Relaxed structures: amorphous Ge2Sc2O7 on GaN

The learned potential PET-MAD made the insulator by melting and quenching. DFT then relaxed each cell, the stacks only partly.

A periodic stack with two interfaces, and hydrogen caps where the channel is cut (Ga120Ge22H18N120O86Sc22), relaxed in r2SCAN:
388
Lattice="9.5674 5.5237 0 -9.5674 5.5237 0 0 0 48.1171" pbc="T T T"
Ga -0.06 5.525 0
Ga -4.745 8.252 0.003
Ga 1.57 2.763 0.129
Ga 4.809 8.249 0.146
Ga -0.022 11.026 0.056
N -0.033 1.819 0.649
N -7.948 4.605 0.595
N 4.786 4.601 0.557
N -3.15 7.327 0.618
N 3.196 7.295 0.621
N 0.028 7.383 0.581
N -3.142 1.813 0.672
N 3.195 1.856 0.665
N -4.843 4.583 0.682
N -1.627 4.587 0.672
N 1.557 4.63 0.668
N -1.604 10.103 0.66
Ga -3.171 1.831 2.604
Ga -0.015 1.838 2.605
Ga -7.965 4.603 2.575
Ga -4.793 4.608 2.613
Ga -1.601 4.6 2.601
Ga 1.589 4.618 2.607
Ga 4.786 4.608 2.554
Ga -6.372 7.364 2.608
Ga -3.176 7.359 2.572
Ga 0 7.372 2.557
Ga 3.183 7.35 2.591
Ga -1.601 10.12 2.587
N 0 0 3.237
N -4.784 2.762 3.237
N -1.595 2.762 3.237
N 1.595 2.762 3.237
N 4.784 2.762 3.237
N -6.378 5.524 3.237
N -3.189 5.524 3.237
N 0 5.524 3.237
N 3.189 5.524 3.237
N 6.378 5.524 3.237
N -1.595 8.286 3.237
N 1.595 8.286 3.237
Ga 0 0 5.194
Ga -4.784 2.762 5.194
Ga -1.595 2.762 5.194
Ga 1.595 2.762 5.194
Ga 4.784 2.762 5.194
Ga -6.378 5.524 5.194
Ga -3.189 5.524 5.194
Ga 0 5.524 5.194
Ga 3.189 5.524 5.194
Ga 6.378 5.524 5.194
Ga -1.595 8.286 5.194
Ga 1.595 8.286 5.194
N -3.189 1.841 5.835
N 0 1.841 5.835
N 3.189 1.841 5.835
N -7.973 4.603 5.835
N -4.784 4.603 5.835
N -1.595 4.603 5.835
N 1.595 4.603 5.835
N 4.784 4.603 5.835
N 7.973 4.603 5.835
N -3.189 7.365 5.835
N 0 7.365 5.835
N 3.189 7.365 5.835
Ga -3.189 1.841 7.791
Ga 0 1.841 7.791
Ga 3.189 1.841 7.791
Ga -7.973 4.603 7.791
Ga -4.784 4.603 7.791
Ga -1.595 4.603 7.791
Ga 1.595 4.603 7.791
Ga 4.784 4.603 7.791
Ga 7.973 4.603 7.791
Ga -3.189 7.365 7.791
Ga 0 7.365 7.791
Ga 3.189 7.365 7.791
N 0 0 8.432
N -4.784 2.762 8.432
N -1.595 2.762 8.432
N 1.595 2.762 8.432
N 4.784 2.762 8.432
N -6.378 5.524 8.432
N -3.189 5.524 8.432
N 0 5.524 8.432
N 3.189 5.524 8.432
N 6.378 5.524 8.432
N -1.595 8.286 8.432
N 1.595 8.286 8.432
Ga 0 0 10.389
Ga -4.784 2.762 10.389
Ga -1.595 2.762 10.389
Ga 1.595 2.762 10.389
Ga 4.784 2.762 10.389
Ga -6.378 5.524 10.389
Ga -3.189 5.524 10.389
Ga 0 5.524 10.389
Ga 3.189 5.524 10.389
Ga 6.378 5.524 10.389
Ga -1.595 8.286 10.389
Ga 1.595 8.286 10.389
N -3.189 1.841 11.029
N 0 1.841 11.029
N 3.189 1.841 11.029
N -7.973 4.603 11.029
N -4.784 4.603 11.029
N -1.595 4.603 11.029
N 1.595 4.603 11.029
N 4.784 4.603 11.029
N 7.973 4.603 11.029
N -3.189 7.365 11.029
N 0 7.365 11.029
N 3.189 7.365 11.029
H -3.189 1.841 12.049
H 0 1.841 12.049
H 3.189 1.841 12.049
H -7.973 4.603 12.049
H -1.595 4.603 12.049
H 4.784 4.603 12.049
H -3.189 7.365 12.049
H 0 7.365 12.049
H 3.189 7.365 12.049
H -3.189 1.841 16.009
H 0 1.841 16.009
H 3.189 1.841 16.009
H -7.973 4.603 16.009
H -1.595 4.603 16.009
H 4.784 4.603 16.009
H -3.189 7.365 16.009
H 0 7.365 16.009
H 3.189 7.365 16.009
N -3.189 1.841 17.029
N 0 1.841 17.029
N 3.189 1.841 17.029
N -7.973 4.603 17.029
N -4.784 4.603 17.029
N -1.595 4.603 17.029
N 1.595 4.603 17.029
N 4.784 4.603 17.029
N 7.973 4.603 17.029
N -3.189 7.365 17.029
N 0 7.365 17.029
N 3.189 7.365 17.029
Ga 0 0 17.669
Ga -4.784 2.762 17.669
Ga -1.595 2.762 17.669
Ga 1.595 2.762 17.669
Ga 4.784 2.762 17.669
Ga -6.378 5.524 17.669
Ga -3.189 5.524 17.669
Ga 0 5.524 17.669
Ga 3.189 5.524 17.669
Ga 6.378 5.524 17.669
Ga -1.595 8.286 17.669
Ga 1.595 8.286 17.669
N 0 0 19.626
N -4.784 2.762 19.626
N -1.595 2.762 19.626
N 1.595 2.762 19.626
N 4.784 2.762 19.626
N -6.378 5.524 19.626
N -3.189 5.524 19.626
N 0 5.524 19.626
N 3.189 5.524 19.626
N 6.378 5.524 19.626
N -1.595 8.286 19.626
N 1.595 8.286 19.626
Ga -3.189 1.841 20.266
Ga 0 1.841 20.266
Ga 3.189 1.841 20.266
Ga -7.973 4.603 20.266
Ga -4.784 4.603 20.266
Ga -1.595 4.603 20.266
Ga 1.595 4.603 20.266
Ga 4.784 4.603 20.266
Ga 7.973 4.603 20.266
Ga -3.189 7.365 20.266
Ga 0 7.365 20.266
Ga 3.189 7.365 20.266
N -3.189 1.841 22.223
N 0 1.841 22.223
N 3.189 1.841 22.223
N -7.973 4.603 22.223
N -4.784 4.603 22.223
N -1.595 4.603 22.223
N 1.595 4.603 22.223
N 4.784 4.603 22.223
N 7.973 4.603 22.223
N -3.189 7.365 22.223
N 0 7.365 22.223
N 3.189 7.365 22.223
Ga 0 0 22.863
Ga -4.784 2.762 22.863
Ga -1.595 2.762 22.863
Ga 1.595 2.762 22.863
Ga 4.784 2.762 22.863
Ga -6.378 5.524 22.863
Ga -3.189 5.524 22.863
Ga 0 5.524 22.863
Ga 3.189 5.524 22.863
Ga 6.378 5.524 22.863
Ga -1.595 8.286 22.863
Ga 1.595 8.286 22.863
N 0 0 24.82
N -4.784 2.762 24.82
N -1.595 2.762 24.82
N 1.595 2.762 24.82
N 4.784 2.762 24.82
N -6.378 5.524 24.82
N -3.189 5.524 24.82
N 0 5.524 24.82
N 3.189 5.524 24.82
N 6.378 5.524 24.82
N -1.595 8.286 24.82
N 1.595 8.286 24.82
Ga 3.187 1.839 25.444
Ga -3.183 7.36 25.437
Ga -3.19 1.841 25.467
Ga -0.005 1.846 25.468
Ga -7.967 4.611 25.49
Ga -4.787 4.61 25.485
Ga -1.596 4.608 25.497
Ga 1.594 4.603 25.451
Ga 4.788 4.607 25.452
Ga 7.975 4.608 25.479
Ga -0.001 7.36 25.473
Ga 3.183 7.378 25.488
N -0.01 1.873 27.41
N 3.188 1.852 27.372
N -4.791 4.634 27.448
N 1.607 4.607 27.387
N 4.788 4.621 27.401
N 7.987 4.617 27.443
N -3.176 7.364 27.358
N -0.016 7.353 27.422
N 6.367 7.366 27.396
N -7.949 4.643 27.456
N -1.602 4.63 27.477
N 3.154 7.407 27.469
Ga 1.603 2.757 28.003
Ga 3.191 5.542 27.987
Ga -4.78 8.285 27.957
Ga -1.614 8.276 28.017
Ga 0.016 0.039 28.083
Ga -4.776 2.788 28.071
Ga -1.612 2.769 28.078
Ga 0.025 5.519 28.093
Ga 6.378 5.537 28.066
Ga -6.364 5.576 28.109
Ga -3.198 5.569 28.087
Ga 1.53 8.324 28.105
O -4.542 8.085 29.749
O 0.052 0.247 29.907
O -4.669 2.728 29.895
O -1.812 2.689 29.894
O 1.735 2.853 29.866
O 0.334 5.385 29.917
O 3.162 5.455 29.887
O 6.279 5.472 29.938
O -1.715 8.262 29.89
O 1.161 8.497 29.902
O -3.392 5.579 29.965
O -6.308 5.986 29.976
Ge 1.733 4.518 30.477
Ge -4.765 6.451 30.811
Ge -0.263 8.632 30.859
Sc -1.551 1.014 31.037
Sc 6.138 3.656 31.048
Sc 4.647 6.617 30.961
Sc -3.098 3.723 31.104
Sc -8.038 6.405 31.229
O -1.258 9.854 31.826
O -4.8 4.835 31.904
O -0.068 1.765 32.127
O -7.757 4.525 32.084
O 6.345 7.35 32.07
O -4.603 7.699 32.105
O 1.962 4.26 32.184
O -1.46 4.551 32.202
O -0.096 7.488 32.216
O 5.031 4.881 32.257
Ge -6.184 3.938 32.635
O 3.777 7.735 32.624
Ge -0.971 6.085 32.863
O 2.492 1.578 33.148
Sc 3.59 3.559 33.233
Sc 0.223 3.319 33.409
O -2.341 6.963 33.583
Sc 5.398 6.409 33.763
Sc -0.687 9.828 33.814
O 0.146 5.461 34.036
O -6.202 4.553 34.312
O 7.378 5.571 34.266
O 3.826 5.385 34.425
Ge -7.3 5.929 34.461
O -8.95 5.394 34.588
O 1.939 3.643 34.727
O -0.816 2.612 34.895
Sc 1.936 5.698 34.898
Ge -2.397 7.348 35.273
O -0.996 8.476 35.447
Ge -1.772 1.314 35.487
O 6.05 7.358 35.575
O -3.825 8.194 35.719
O 1.311 7.536 36.041
O -6.984 6.64 36.059
O -2.017 5.932 36.254
Sc 2.038 3.114 36.677
O 2.109 5.18 36.938
O 8.304 6.234 37.01
Ge -0.021 8.499 37.034
O -4.568 4.491 37.21
Sc 5.372 7.897 37.419
Ge -3.035 5.302 37.539
Ge 2.051 6.831 37.529
O 0.728 9.941 37.548
Sc -5.875 6.131 37.686
Sc -4.033 8.645 37.656
O 3.671 2.71 37.757
O 0.542 2.645 37.923
O 3.509 7.596 37.884
O -1.753 8.741 37.896
O -2.208 3.889 38.211
O -3.838 6.699 38.252
Sc 0.113 0.579 38.382
O 0.581 7.29 38.424
O 5.962 6.455 38.558
Ge -0.629 3.44 39.012
O -7.229 5.883 39.141
Ge -1.862 8.859 39.647
O -1.064 1.942 39.816
O 5.901 3.615 39.817
O 0.043 4.767 39.822
Sc 6.838 6.381 40.188
O -1.538 7.243 40.158
O -1.222 10.34 40.304
Sc 0.516 6.556 40.554
O -5.529 7.142 40.85
Ge -6.824 5.937 40.858
O 2.578 6.543 40.9
O 0.815 8.599 41.179
Ge 5.044 2.932 41.307
O -5.959 4.484 41.475
O -3.068 5.266 41.485
O 5.434 6.636 41.552
O -8.311 6.109 41.702
Ge -2.08 6.616 41.804
Ge 3.905 5.919 41.884
O 4.029 4.176 41.957
Sc 2.495 8.387 42.093
O -3.096 8.044 42.247
Sc 0.082 10.133 42.269
O -0.485 6.415 42.367
Sc -4.375 4.776 42.84
O 3.258 6.706 43.353
O 1.643 9.481 43.541
O -4.959 6.284 43.86
O -1.127 10.29 43.868
O -4.766 3.307 44.218
O -2.352 4.373 44.191
O 0.613 4.252 44.27
O 3.038 2.866 44.4
Ge -0.879 4.415 45.194
Ge -5.574 7.123 45.223
Sc 3.545 7.311 45.235
Ge 2.028 3.958 45.305
Sc -7.947 4.601 45.353
Ge -3.509 3.652 45.498
Ge -1.564 10.126 45.537
O 2.893 5.389 46.101
O -1.778 3.082 46.208
O 6.687 5.531 46.208
O -6.561 5.882 46.175
O 2.137 8.42 46.245
O -1.514 8.516 46.203
O -0.471 5.649 46.334
O -4.648 8.055 46.323
O -0.023 10.828 46.301
O -3.704 5.154 46.375
O 1.261 2.954 46.484
O 5.06 7.93 46.454
Ga 6.411 5.523 48.04
Ga -1.585 8.279 48.019
Ga -1.596 2.77 48.103
Ga -3.225 5.482 48.109
Ga 3.146 5.453 48.068
Ga -6.362 5.569 48.096
Ga 1.647 8.269 48.081

A periodic stack with two interfaces, and hydrogen caps where the channel is cut (Ga120Ge22H18N120O86Sc22), relaxed in r2SCAN:
388
Lattice="9.5674 5.5237 0 -9.5674 5.5237 0 0 0 47.1157" pbc="T T T"
Ga 1.611 2.738 0.04
Ga 6.383 5.526 0.05
Ga -4.771 8.269 0.034
Ga -1.601 8.269 0.028
Ga 0.008 11.032 0.015
Ga 3.136 5.531 0.219
N -3.161 1.847 0.616
N -1.526 4.591 0.57
N 7.982 4.613 0.65
N -6.356 7.321 0.599
N 3.172 7.391 0.552
N 1.588 10.11 0.641
N 0.027 1.817 0.664
N -4.784 4.582 0.65
N 1.606 4.553 0.702
N 4.762 4.617 0.653
N -3.194 7.378 0.689
N -0.013 7.373 0.652
Ga -1.582 4.603 2.549
Ga -3.185 1.849 2.573
Ga -0.001 1.836 2.6
Ga -4.784 4.603 2.576
Ga 1.583 4.593 2.633
Ga 4.787 4.6 2.62
Ga -6.373 7.353 2.576
Ga -3.187 7.364 2.604
Ga -0.001 7.369 2.579
Ga 3.186 7.39 2.57
Ga -1.587 10.126 2.595
Ga 1.594 10.124 2.579
N 0 0 3.237
N -4.784 2.762 3.237
N -1.595 2.762 3.237
N 1.595 2.762 3.237
N 4.784 2.762 3.237
N -6.378 5.524 3.237
N -3.189 5.524 3.237
N 0 5.524 3.237
N 3.189 5.524 3.237
N 6.378 5.524 3.237
N -1.595 8.286 3.237
N 1.595 8.286 3.237
Ga 0 0 5.194
Ga -4.784 2.762 5.194
Ga -1.595 2.762 5.194
Ga 1.595 2.762 5.194
Ga 4.784 2.762 5.194
Ga -6.378 5.524 5.194
Ga -3.189 5.524 5.194
Ga 0 5.524 5.194
Ga 3.189 5.524 5.194
Ga 6.378 5.524 5.194
Ga -1.595 8.286 5.194
Ga 1.595 8.286 5.194
N -3.189 1.841 5.835
N 0 1.841 5.835
N 3.189 1.841 5.835
N -7.973 4.603 5.835
N -4.784 4.603 5.835
N -1.595 4.603 5.835
N 1.595 4.603 5.835
N 4.784 4.603 5.835
N 7.973 4.603 5.835
N -3.189 7.365 5.835
N 0 7.365 5.835
N 3.189 7.365 5.835
Ga -3.189 1.841 7.792
Ga 0 1.841 7.792
Ga 3.189 1.841 7.792
Ga -7.973 4.603 7.792
Ga -4.784 4.603 7.792
Ga -1.595 4.603 7.792
Ga 1.595 4.603 7.792
Ga 4.784 4.603 7.792
Ga 7.973 4.603 7.792
Ga -3.189 7.365 7.792
Ga 0 7.365 7.792
Ga 3.189 7.365 7.792
N 0 0 8.432
N -4.784 2.762 8.432
N -1.595 2.762 8.432
N 1.595 2.762 8.432
N 4.784 2.762 8.432
N -6.378 5.524 8.432
N -3.189 5.524 8.432
N 0 5.524 8.432
N 3.189 5.524 8.432
N 6.378 5.524 8.432
N -1.595 8.286 8.432
N 1.595 8.286 8.432
Ga 0 0 10.389
Ga -4.784 2.762 10.389
Ga -1.595 2.762 10.389
Ga 1.595 2.762 10.389
Ga 4.784 2.762 10.389
Ga -6.378 5.524 10.389
Ga -3.189 5.524 10.389
Ga 0 5.524 10.389
Ga 3.189 5.524 10.389
Ga 6.378 5.524 10.389
Ga -1.595 8.286 10.389
Ga 1.595 8.286 10.389
N -3.189 1.841 11.029
N 0 1.841 11.029
N 3.189 1.841 11.029
N -7.973 4.603 11.029
N -4.784 4.603 11.029
N -1.595 4.603 11.029
N 1.595 4.603 11.029
N 4.784 4.603 11.029
N 7.973 4.603 11.029
N -3.189 7.365 11.029
N 0 7.365 11.029
N 3.189 7.365 11.029
H -3.189 1.841 12.049
H 0 1.841 12.049
H 3.189 1.841 12.049
H -7.973 4.603 12.049
H -1.595 4.603 12.049
H 4.784 4.603 12.049
H -3.189 7.365 12.049
H 0 7.365 12.049
H 3.189 7.365 12.049
H -3.189 1.841 16.009
H 0 1.841 16.009
H 3.189 1.841 16.009
H -7.973 4.603 16.009
H -1.595 4.603 16.009
H 4.784 4.603 16.009
H -3.189 7.365 16.009
H 0 7.365 16.009
H 3.189 7.365 16.009
N -3.189 1.841 17.029
N 0 1.841 17.029
N 3.189 1.841 17.029
N -7.973 4.603 17.029
N -4.784 4.603 17.029
N -1.595 4.603 17.029
N 1.595 4.603 17.029
N 4.784 4.603 17.029
N 7.973 4.603 17.029
N -3.189 7.365 17.029
N 0 7.365 17.029
N 3.189 7.365 17.029
Ga 0 0 17.669
Ga -4.784 2.762 17.669
Ga -1.595 2.762 17.669
Ga 1.595 2.762 17.669
Ga 4.784 2.762 17.669
Ga -6.378 5.524 17.669
Ga -3.189 5.524 17.669
Ga 0 5.524 17.669
Ga 3.189 5.524 17.669
Ga 6.378 5.524 17.669
Ga -1.595 8.286 17.669
Ga 1.595 8.286 17.669
N 0 0 19.626
N -4.784 2.762 19.626
N -1.595 2.762 19.626
N 1.595 2.762 19.626
N 4.784 2.762 19.626
N -6.378 5.524 19.626
N -3.189 5.524 19.626
N 0 5.524 19.626
N 3.189 5.524 19.626
N 6.378 5.524 19.626
N -1.595 8.286 19.626
N 1.595 8.286 19.626
Ga -3.189 1.841 20.266
Ga 0 1.841 20.266
Ga 3.189 1.841 20.266
Ga -7.973 4.603 20.266
Ga -4.784 4.603 20.266
Ga -1.595 4.603 20.266
Ga 1.595 4.603 20.266
Ga 4.784 4.603 20.266
Ga 7.973 4.603 20.266
Ga -3.189 7.365 20.266
Ga 0 7.365 20.266
Ga 3.189 7.365 20.266
N -3.189 1.841 22.223
N 0 1.841 22.223
N 3.189 1.841 22.223
N -7.973 4.603 22.223
N -4.784 4.603 22.223
N -1.595 4.603 22.223
N 1.595 4.603 22.223
N 4.784 4.603 22.223
N 7.973 4.603 22.223
N -3.189 7.365 22.223
N 0 7.365 22.223
N 3.189 7.365 22.223
Ga 0 0 22.863
Ga -4.784 2.762 22.863
Ga -1.595 2.762 22.863
Ga 1.595 2.762 22.863
Ga 4.784 2.762 22.863
Ga -6.378 5.524 22.863
Ga -3.189 5.524 22.863
Ga 0 5.524 22.863
Ga 3.189 5.524 22.863
Ga 6.378 5.524 22.863
Ga -1.595 8.286 22.863
Ga 1.595 8.286 22.863
N 0 0 24.82
N -4.784 2.762 24.82
N -1.595 2.762 24.82
N 1.595 2.762 24.82
N 4.784 2.762 24.82
N -6.378 5.524 24.82
N -3.189 5.524 24.82
N 0 5.524 24.82
N 3.189 5.524 24.82
N 6.378 5.524 24.82
N -1.595 8.286 24.82
N 1.595 8.286 24.82
Ga -1.593 4.604 25.424
Ga 1.603 4.623 25.443
Ga -6.372 7.358 25.422
Ga -3.199 1.847 25.462
Ga -0.007 1.826 25.467
Ga -7.981 4.608 25.487
Ga -4.791 4.595 25.512
Ga 4.778 4.61 25.498
Ga 7.977 4.606 25.475
Ga -3.19 7.367 25.467
Ga 0.001 7.369 25.451
Ga 3.192 7.366 25.505
N -1.592 4.6 27.343
N -6.38 7.358 27.341
N -0.016 1.818 27.438
N -3.209 1.869 27.404
N -7.998 4.624 27.441
N 1.609 4.66 27.369
N -3.205 7.366 27.424
N -0.009 7.366 27.388
N -1.597 10.123 27.416
N -4.812 4.594 27.535
N 4.777 4.618 27.484
N 3.19 7.385 27.472
Ga 1.589 2.798 27.875
Ga -1.597 2.78 27.97
Ga 4.749 2.755 28.012
Ga -3.16 5.507 28.042
Ga -0.011 5.52 27.961
Ga 6.397 5.547 28.048
Ga -1.591 8.285 28.023
Ga -6.429 5.561 28.063
Ga 1.571 8.295 28.058
Ga 9.532 5.505 28.191
Ga 3.182 5.553 28.196
Ga 4.777 8.249 28.183
O 1.886 3.021 29.644
O -1.756 2.987 29.839
O -2.85 5.524 29.842
O -0.089 5.496 29.833
O 6.719 5.838 29.833
O -6.806 5.861 29.937
O -4.942 7.941 29.87
O -1.554 8.197 29.888
O 1.34 8.376 29.877
O 3.125 5.666 30.015
O -0.109 10.868 30.023
O 4.928 7.944 30.085
Ge 3.02 1.994 30.569
Ge -3.01 1.959 30.657
Ge -0.065 7.399 30.822
Ge -1.541 4.687 30.919
Sc -3.232 7.282 31.009
Sc 1.728 4.684 31.064
Sc 1.423 10.216 31.152
Sc 7.891 4.754 31.401
O 1.244 6.635 31.727
O -3.009 3.793 31.831
O -0.129 3.774 31.815
O -1.454 6.361 31.782
Sc 3.241 7.098 31.799
O -0.113 8.848 31.919
O 2.429 2.791 32.009
O -4.616 6.267 31.983
O -6.184 3.953 32.111
O 7.031 6.648 32.115
O -3.279 9.036 32.095
Ge -4.522 4.598 32.341
O 1.013 0.735 32.475
O 2.828 5.287 32.764
Ge 0.675 2.537 32.928
O -1.172 10.289 33.473
O 3.878 7.496 33.67
Ge 5.723 3.467 33.803
Sc -0.596 8.256 33.944
O 4.202 2.69 34.079
O -4.348 4.455 34.15
Sc 7.301 6.289 34.088
O -0.492 1.859 34.161
O 1.235 3.627 34.236
Ge 1.703 5.304 34.152
Sc -6.375 3.793 34.44
O 0.455 6.543 34.449
O 5.638 5.099 34.46
Sc -8.927 5.622 34.48
O -2.546 8.053 34.53
O 1.203 9.179 34.53
O -6.886 5.938 34.886
O -3.27 2.026 35.409
Ge -3.269 3.821 35.43
Sc 4.381 6.53 35.459
Ge -5.761 7.174 35.47
O -1.609 4.11 35.63
O 2.536 5.781 35.622
O 8.668 5.686 35.911
O -4.278 6.591 36.113
O 3.347 8.305 36.115
Sc 1.375 7.527 36.206
O -0.605 8.359 36.256
Sc -1.065 2.286 36.592
Sc -2.68 7.581 36.628
O 3.32 2.834 36.686
O -4.025 4.07 37.012
Ge -1.057 9.91 37.128
O 0.757 1.95 37.317
O 6.803 4 37.408
O 4.379 6.033 37.687
Ge 2.079 2.964 37.898
O -6.887 5.069 37.852
O 1.663 4.652 38.044
O -2.196 6.288 38.006
O 7.681 6.605 38.133
O 2.004 7.378 38.133
Sc -5.896 3.56 38.179
O -1.606 3.529 38.311
Ge -2.899 4.769 38.271
Ge 2.807 5.89 38.536
O -0.045 9.967 38.481
Sc 6.077 5.526 38.757
Sc -8.327 5.874 38.852
O 2.333 2.25 39.463
O -4.156 4.524 39.456
Ge -1.686 2.254 39.623
O 3.358 5.417 40.135
O 6.2 7.278 40.072
O -0.169 1.626 40.206
O 3.331 8.613 40.235
O 6.345 4.497 40.378
O -1.851 3.739 40.848
O -7.576 5.535 40.794
Sc -4.094 3.37 41.069
Sc 1.459 1.941 41.331
Ge -6.949 4.069 41.51
Ge 3.076 5.161 41.863
Ge 6.241 5.028 41.989
O 2.736 3.444 42.243
O -5.486 3.96 42.474
Ge -1.357 4.061 42.516
O 4.639 5.606 42.556
O 1.954 6.246 42.566
O 7.212 6.279 42.701
O 1.393 9.286 42.809
O -0.102 2.807 42.887
O -0.843 5.612 42.989
O -3.127 9.079 42.971
O -2.984 3.589 43.113
O -5.023 6.531 43.194
O 1.574 0.976 43.357
Sc 0.572 6.802 43.796
Sc 3.401 2.238 43.856
Sc -4.513 4.85 44.107
Sc -3.074 1.774 44.225
Ge 0.3 1.878 44.397
Ge -7.994 4.684 44.351
Ge -3.163 9.201 44.678
O 0.229 0.136 45.22
O -1.305 2.315 45.241
O -4.513 2.783 45.223
O -6.471 5.22 45.208
O 1.26 8.627 45.207
O 1.607 2.688 45.309
O 4.824 3.044 45.294
O 6.34 5.384 45.302
O -1.769 8.407 45.327
O -3.273 5.613 45.358
O 0.886 5.875 45.465
Ga -4.752 2.78 47.015
Ga 0.074 5.548 47.04
Ga 1.528 8.282 46.999
Ga -1.537 2.739 47.091
Ga -6.375 5.453 47.091
Ga -3.169 5.53 47.102
